Relaxed surfaces of Ra2Ga2Se5 (Pbca)

Miller indices refer to the conventional cell with roughly a = 12.2 Å, b = 13.5 Å, c = 13.0 Å. A slab's termination, or an adsorbate's site, needn't be the most stable one. Unless it was free, the lattice is the bulk crystal's, which may come from another functional.

A (100) slab (16 Ga, 16 Ra and 40 Se atoms), relaxed in r2SCAN+rVV10 with the first 28 atoms held:
72
Lattice="13.1068 0 0 0 13.5768 0 0 0 28.123" pbc="T T F"
Ga 2.595 7.474 11.817
Se 11.507 7.626 11.803
Se 4.954 12.739 11.803
Ga 9.148 12.891 11.817
Se 11.392 0.3 12.3
Se 4.838 6.488 12.3
Ga 5.945 0.351 13.67
Ga 12.498 6.438 13.67
Se 6.221 2.694 13.829
Se 12.774 4.094 13.829
Ra 9.629 2.605 14.011
Ra 3.076 4.183 14.011
Se 1.603 0.614 14.071
Se 8.156 6.174 14.071
Se 1.603 7.403 14.052
Ra 9.629 9.394 14.112
Ra 3.076 10.971 14.112
Se 8.156 12.963 14.052
Se 6.221 9.483 14.294
Se 12.774 10.882 14.294
Ga 5.945 7.139 14.453
Ga 12.498 13.226 14.453
Se 11.392 7.089 15.823
Se 4.838 13.276 15.823
Ga 2.595 0.686 16.306
Se 11.507 0.838 16.32
Se 4.954 5.951 16.32
Ga 9.148 6.102 16.306
Ra 9.627 9.131 8.162
Se 13.044 9.5 8.247
Se 6.491 10.865 8.247
Ra 3.073 11.234 8.162
Se 4.814 0.674 8.314
Se 11.367 6.114 8.314
Ga 12.977 7.443 9.438
Ga 6.424 12.922 9.438
Se 7.925 6.871 9.728
Se 1.371 13.494 9.728
Se 8.237 0.703 10.105
Se 1.684 6.085 10.105
Ga 3.496 0.792 10.351
Ga 10.049 5.996 10.351
Ra 0.014 2.934 10.66
Ra 6.568 3.854 10.66
Se 3.345 3.023 10.983
Se 9.899 3.766 10.983
Ra 6.207 9.286 11.095
Se 2.856 9.71 11.053
Se 9.409 10.655 11.053
Ra 12.76 11.079 11.095
Ra 6.207 2.498 17.028
Ra 12.76 4.29 17.028
Se 2.856 2.921 17.07
Se 9.409 3.867 17.07
Se 3.345 9.811 17.14
Se 9.899 10.554 17.14
Ra 0.014 9.723 17.463
Ra 6.568 10.643 17.463
Ga 3.496 7.58 17.772
Ga 10.049 12.785 17.772
Se 8.237 7.492 18.018
Se 1.684 12.873 18.018
Se 7.925 0.082 18.395
Se 1.371 6.706 18.395
Ga 12.977 0.655 18.685
Ga 6.424 6.133 18.685
Se 4.814 7.463 19.809
Se 11.367 12.902 19.809
Se 13.044 2.712 19.876
Se 6.491 4.077 19.876
Ra 9.627 2.343 19.961
Ra 3.073 4.446 19.961

A (100) slab (16 Ga, 16 Ra and 40 Se atoms), relaxed in r2SCAN+rVV10:
72
Lattice="13.1068 0 0 0 13.5768 0 0 0 28.1264" pbc="T T F"
Se 3.863 9.502 8.062
Ra 0.502 9.79 8.109
Ra 7.056 10.575 8.109
Se 10.416 10.863 8.062
Se 8.173 7.676 8.886
Se 1.62 12.689 8.886
Se 8.18 0.331 9.218
Se 1.626 6.457 9.218
Ga 3.605 7.713 9.476
Ga 10.159 12.652 9.476
Se 0.4 2.652 10.533
Se 6.953 4.136 10.533
Ga 0.652 0.302 10.635
Ga 7.206 6.487 10.635
Ra 10.093 2.792 10.793
Ra 3.54 3.996 10.793
Se 4.892 0.66 11.114
Se 11.445 6.128 11.114
Ra 10.04 9.24 11.155
Ra 3.486 11.125 11.155
Se 0.38 9.426 11.287
Se 6.934 10.939 11.287
Ga 0.543 7.059 11.423
Se 4.886 7.279 11.366
Se 11.44 13.086 11.366
Ga 7.096 13.306 11.423
Se 8.207 7.071 12.889
Se 1.653 13.294 12.889
Se 8.211 0.877 13.212
Se 1.658 5.911 13.212
Ga 3.893 0.681 13.344
Ga 10.446 6.108 13.344
Ra 0.3 2.664 13.89
Se 3.651 2.945 13.922
Se 10.204 3.843 13.922
Ra 6.854 4.124 13.89
Ra 6.253 9.453 14.236
Se 2.902 9.733 14.204
Se 9.456 10.632 14.204
Ra 12.806 10.913 14.236
Ga 2.66 7.469 14.783
Ga 9.214 12.896 14.783
Se 11.449 7.666 14.914
Se 4.896 12.699 14.914
Se 11.453 0.282 15.238
Se 4.9 6.506 15.238
Ga 6.011 0.271 16.704
Ga 12.564 6.517 16.704
Se 1.667 0.49 16.76
Se 6.173 2.638 16.839
Se 12.726 4.151 16.839
Se 8.22 6.298 16.76
Ra 9.621 2.452 16.971
Ra 3.067 4.337 16.971
Se 1.661 7.448 17.013
Se 8.215 12.917 17.013
Ra 9.567 9.581 17.334
Ra 3.014 10.785 17.334
Ga 5.901 7.09 17.491
Ga 12.455 13.275 17.491
Se 6.154 9.441 17.593
Se 12.707 10.924 17.593
Ga 2.948 0.925 18.65
Ga 9.502 5.863 18.65
Se 11.481 7.12 18.908
Se 4.927 13.246 18.908
Se 11.487 0.888 19.24
Se 4.933 5.901 19.24
Ra 6.051 3.001 20.017
Ra 12.605 3.787 20.017
Se 2.691 2.714 20.065
Se 9.244 4.075 20.065
